Relaxed crystal structures

Li3AuS2 (Ibam), relaxed in PBE:
{"group": "Ibam", "cell": {"a": 5.799, "b": 11.297, "c": 6.351}, "sites": [["Li", "4b", 0.5, 0, 0.25], ["Li", "8g", 0, 0.2269, 0.25], ["Au", "4c", 0, 0, 0], ["S", "8j", 0.2942, 0.1415, 0]]}

Li3CuS2 (P-4m2), relaxed in PBE:
{"group": "P-4m2", "cell": {"a": 3.99, "c": 5.606}, "sites": [["Cu", "1a", 0, 0, 0], ["Li", "1b", 0.5, 0.5, 0], ["Li", "1c", 0.5, 0.5, 0.5], ["Li", "1d", 0, 0, 0.5], ["S", "2g", 0, 0.5, 0.2453]]}

Li6SeS2 (Immm), relaxed in PBE:
{"group": "Immm", "cell": {"a": 4.106, "b": 12.306, "c": 5.812}, "sites": [["Se", "2a", 0, 0, 0], ["S", "4g", 0, 0.3324, 0], ["Li", "4j", 0.5, 0, 0.2604], ["Li", "8l", 0, 0.1708, 0.2551]]}

Li7SbS2 (Immm), relaxed in PBE:
{"group": "Immm", "cell": {"a": 4.415, "b": 12.665, "c": 6.004}, "sites": [["Sb", "2a", 0, 0, 0], ["S", "4g", 0, 0.3396, 0], ["Li", "4j", 0.5, 0, 0.2404], ["Li", "8l", 0, 0.1827, 0.2427], ["Li", "2c", 0, 0, 0.5]]}

Li6TeS2 (Immm), relaxed in PBE:
{"group": "Immm", "cell": {"a": 4.231, "b": 12.6, "c": 6.026}, "sites": [["Te", "2a", 0, 0, 0], ["S", "4g", 0, 0.3308, 0], ["Li", "4j", 0.5, 0, 0.2783], ["Li", "8l", 0, 0.1772, 0.2641]]}

Li7SbS2 (I41md), relaxed in PBE:
{"group": "I4_1md", "cell": {"a": 7.847, "c": 10.761}, "sites": [["Sb", "4a", 0, 0, 0], ["S", "8b", 0, 0.2612, 0.6255], ["Li", "4a", 0, 0, 0.5151], ["Li", "8b", 0, 0.1531, 0.2738], ["Li", "16c", 0.1943, 0.3202, 0.0548]]}

Li7BiS2 (I41md), relaxed in PBE:
{"group": "I4_1md", "cell": {"a": 7.934, "c": 10.84}, "sites": [["Bi", "4a", 0, 0, 0], ["S", "8b", 0, 0.2624, 0.6246], ["Li", "4a", 0, 0, 0.5156], ["Li", "8b", 0, 0.1516, 0.2753], ["Li", "16c", 0.1979, 0.3207, 0.0522]]}

Li6PtS2 (Immm), relaxed in PBE:
{"group": "Immm", "cell": {"a": 4.065, "b": 12.314, "c": 5.843}, "sites": [["Pt", "2a", 0, 0, 0], ["S", "4g", 0, 0.3323, 0], ["Li", "4j", 0.5, 0, 0.2651], ["Li", "8l", 0, 0.1715, 0.2558]]}

Li6SeS2 (P-62m), relaxed in PBE:
{"group": "P-62m", "cell": {"a": 6.406, "c": 3.84}, "sites": [["Se", "1b", 0, 0, 0.5], ["S", "2c", "1/3", "2/3", 0], ["Li", "3f", 0.2658, 0, 0], ["Li", "3g", 0.5804, 0, 0.5]]}
